Relaxed surfaces of YLiB4 (Cmmm)

Miller indices refer to the conventional cell with roughly a = 7.2 Å, b = 9.3 Å, c = 3.7 Å. A slab's termination, or an adsorbate's site, needn't be the most stable one. Unless it was free, the lattice is the bulk crystal's, which may come from another functional.

A (201) slab (64 B, 16 Li and 16 Y atoms), relaxed in r2SCAN:
96
Lattice="6.9317 0 0 -1.2494 13.8069 0 0 0 25.535" pbc="T T F"
Li 6.529 0.368 7.83
Li 5.905 7.272 7.83
B 0.939 5.475 8.242
B 0.314 12.379 8.242
B 0.287 4.1 8.745
B 2.251 6.249 8.745
B -0.338 11.003 8.745
B 1.626 13.153 8.745
B 4.167 0.301 8.966
B 5.151 1.627 9.014
B 6.383 2.727 8.966
B 3.542 7.205 8.966
B 4.527 8.53 9.014
B 5.758 9.63 8.966
Y 2.022 1.988 9.053
Y 4.509 4.71 9.053
Y 1.398 8.892 9.053
Y 3.885 11.614 9.053
B 1.829 4.663 9.488
B 1.204 11.566 9.488
Li 0.009 6.325 9.984
Li -0.616 13.229 9.985
B 5.457 0.168 10.078
B 6.632 1.454 10.077
B 4.832 7.072 10.078
B 6.007 8.357 10.077
Li 4.347 2.362 10.834
B 2.733 3.836 10.765
Li 3.722 9.265 10.834
B 2.108 10.74 10.765
B 0.906 1.148 11.307
B 5.246 5.898 11.307
B 0.282 8.051 11.307
B 4.621 12.801 11.307
Y 0.042 3.771 11.515
Y 2.556 6.522 11.514
Y -0.583 10.674 11.514
Y 1.931 13.426 11.515
B 2.272 2.221 11.6
B 4.3 4.441 11.6
B 1.647 9.124 11.6
B 3.675 11.344 11.6
B -0.123 6.445 12.135
B -0.748 13.348 12.135
Li 5.699 1.126 12.39
Li 5.074 8.029 12.39
B 3.518 1.94 12.768
B 4.692 3.225 12.767
B 2.894 8.844 12.768
B 4.067 10.128 12.768
Li 2.511 4.038 13.145
Li 1.887 10.942 13.145
B 0.777 5.623 13.4
B 0.152 12.527 13.4
B 3.91 0.724 13.935
B 5.939 2.944 13.935
B 3.286 7.627 13.935
B 5.314 9.847 13.935
Y 1.237 1.394 14.02
Y 5.03 5.546 14.02
Y 0.612 8.297 14.021
Y 4.405 12.449 14.021
B 0.373 4.017 14.228
B 2.34 6.17 14.228
B -0.252 10.92 14.228
B 1.715 13.074 14.228
Li 3.863 2.803 14.701
Li 3.239 9.706 14.701
B 5.478 1.328 14.77
B 4.853 8.232 14.77
B 1.579 3.711 15.458
B 2.754 4.996 15.457
B 0.954 10.614 15.458
B 2.129 11.9 15.458
Li 0.646 5.743 15.55
Li 0.021 12.646 15.551
B 6.382 0.502 16.047
B 5.757 7.405 16.047
Y 3.701 0.454 16.482
Y 6.188 3.177 16.483
B 3.059 3.538 16.521
Y 3.076 7.357 16.482
Y 5.563 10.08 16.482
B 2.434 10.442 16.521
B 1.828 2.438 16.569
B 4.044 4.863 16.569
B 1.203 9.341 16.569
B 3.419 11.767 16.569
B 0.992 1.065 16.79
B 5.335 5.819 16.79
B 0.367 7.968 16.791
B 4.71 12.723 16.79
B -0.285 6.592 17.293
B -0.91 13.496 17.293
Li 1.681 4.796 17.705
Li 1.056 11.7 17.705

A (201) slab (32 B, 8 Li and 8 Y atoms), relaxed in r2SCAN with the first 20 atoms held:
48
Lattice="6.9317 0 0 0.6247 6.9035 0 0 0 25.3134" pbc="T T F"
Li 6.912 6.315 11.028
B 5.187 4.739 11.249
B 2.787 0.53 11.754
B 0.779 2.728 11.754
Y 5.023 2.09 11.898
Y 2.534 4.814 11.898
B 6.778 4.176 12.041
B 4.77 6.374 12.041
B 2.369 2.164 12.546
Li 0.644 0.588 12.768
B 7.189 5.413 13.177
B 6.039 6.672 13.177
Li 5.028 4.594 13.586
B 3.303 3.018 13.808
B 5.826 1.006 14.313
B 1.527 5.712 14.313
Y 3.138 0.368 14.456
Y 0.649 3.092 14.456
B 4.893 2.454 14.6
B 2.885 4.652 14.6
Li 4.234 3.868 7.502
Li 1.246 1.138 7.741
B 3.347 1.996 8.143
B 2.289 3.154 8.143
B 4.737 2.276 9.056
B 2.694 4.513 9.056
Y 6.999 3.85 9.395
Y 4.465 6.624 9.395
B 0.247 0.225 9.459
B 6.042 1.383 9.477
B 1.922 5.893 9.477
B 4.355 3.978 9.769
Li 2.527 2.309 10.241
B 1.562 0.236 10.584
B 0.376 1.534 10.584
B 0.414 0.378 15.164
Li 6.341 5.794 15.169
B 5.295 3.636 15.787
B 4.098 4.946 15.787
Li 3.108 2.839 16.145
B 1.375 1.256 16.596
Y 5.621 1.288 16.886
Y 1.789 5.482 16.886
B 2.803 0.551 17.047
B 0.802 2.741 17.047
B 6.551 3.766 16.992
B 5.337 4.876 16.963
B 4.341 6.185 16.992

A (021) slab (32 B, 8 Li and 8 Y atoms), relaxed in r2SCAN:
48
Lattice="6.9317 0 0 -3.144 6.1777 0 0 0 26.7375" pbc="T T F"
Li 3.052 5.218 7.432
B 5.358 0.976 8.214
B 1.407 5.881 8.563
B -0.337 1.871 8.657
Y 3.169 2.259 8.92
B 1.547 4.323 9.041
B 0.711 2.938 9.185
B 6.56 0.238 9.296
Y -1.122 4.941 9.474
B 3.151 4.746 9.734
B 0.919 1.345 9.895
Li 4.369 0.123 10.663
Li 5.677 2.229 10.659
B 4.015 3.723 10.944
B 2.265 0.921 10.984
B 3.536 2.088 11.383
Y 1.291 3.466 11.696
B -1.377 4.058 11.925
B -0.471 5.554 11.93
Y -3.126 6.16 12.256
B 4.662 1.39 12.437
B -0.982 2.487 12.844
B 1.117 5.92 12.853
Li 2.515 1.26 13.379
Li 3.811 3.362 13.358
B 0.376 2.134 13.894
B 2.065 4.879 13.885
B 1.664 3.232 14.3
Y -0.623 4.639 14.482
B 0.771 0.563 14.812
B 3.654 5.245 14.807
Y 5.035 1.155 15.041
B 2.79 2.533 15.354
B 2.311 0.899 15.793
B 4.061 3.7 15.753
Li 0.649 2.393 16.079
Li 1.957 4.498 16.075
B -1.524 3.277 16.843
B 0.031 6.053 17.004
Y -2.628 5.858 17.263
B -0.234 4.384 17.442
B 5.615 1.684 17.552
B 4.779 0.298 17.696
Y 3.157 2.362 17.818
B -0.269 2.75 18.08
B 1.775 4.918 18.175
B 0.968 3.645 18.523
Li 0.13 5.581 19.306

A (221) slab (40 B, 10 Li and 10 Y atoms), relaxed in r2SCAN:
60
Lattice="5.915 0 0 1.4761 9.2225 0 0 0 25.3855" pbc="T T F"
Li 2.212 2.76 7.214
B 1.401 0.526 7.846
B 2.976 0.541 7.841
B 5.186 4.91 8.052
Y 3.687 7.319 8.11
B 3.754 4.504 8.449
B 6.622 4.491 8.398
Y 5.156 2.276 8.46
Li 6.584 6.923 8.564
B 1.58 9.03 8.598
B 5.71 9.019 8.645
B 2.227 4.383 8.709
B 3.147 3.549 9.898
B 1.283 3.57 9.886
B 2.13 8.011 9.965
B 5.214 7.897 10.115
Y 2.224 1.011 10.3
Li 2.214 5.855 10.277
Y 5.174 5.274 10.719
B 3.621 7.507 10.689
Li 5.155 0.535 10.789
B 6.693 7.444 10.814
B 6.107 2.722 10.926
B 4.221 2.702 10.957
B 1.283 6.443 12.147
B 3.155 6.446 12.134
B 0.674 1.722 12.278
Li 2.223 8.596 12.316
B 3.758 1.633 12.405
Y 2.227 3.912 12.506
Y 5.164 8.143 12.88
B 2.157 1.199 12.98
B 5.241 1.111 13.108
Li 5.168 3.459 13.07
B 6.108 5.612 13.238
B 4.236 5.609 13.252
B 1.694 0.131 14.429
B 5.723 0.111 14.459
Li 0.76 2.298 14.596
B 6.613 4.611 14.572
B 3.77 4.548 14.696
Y 2.217 6.781 14.666
Y 3.691 1.822 15.086
Li 5.177 6.2 15.109
B 2.177 4.158 15.271
B 5.261 4.044 15.421
B 4.244 8.506 15.488
B 6.108 8.485 15.499
B 1.681 3.036 16.74
B 5.164 7.672 16.676
B 5.811 3.025 16.787
Li 6.722 5.132 16.821
Y 0.759 0.557 16.925
B 3.637 7.551 16.936
B 6.685 7.564 16.988
Y 3.704 4.736 17.275
B 2.205 7.145 17.334
B 2.939 2.291 17.544
B 4.514 2.307 17.54
Li 3.703 0.073 18.172
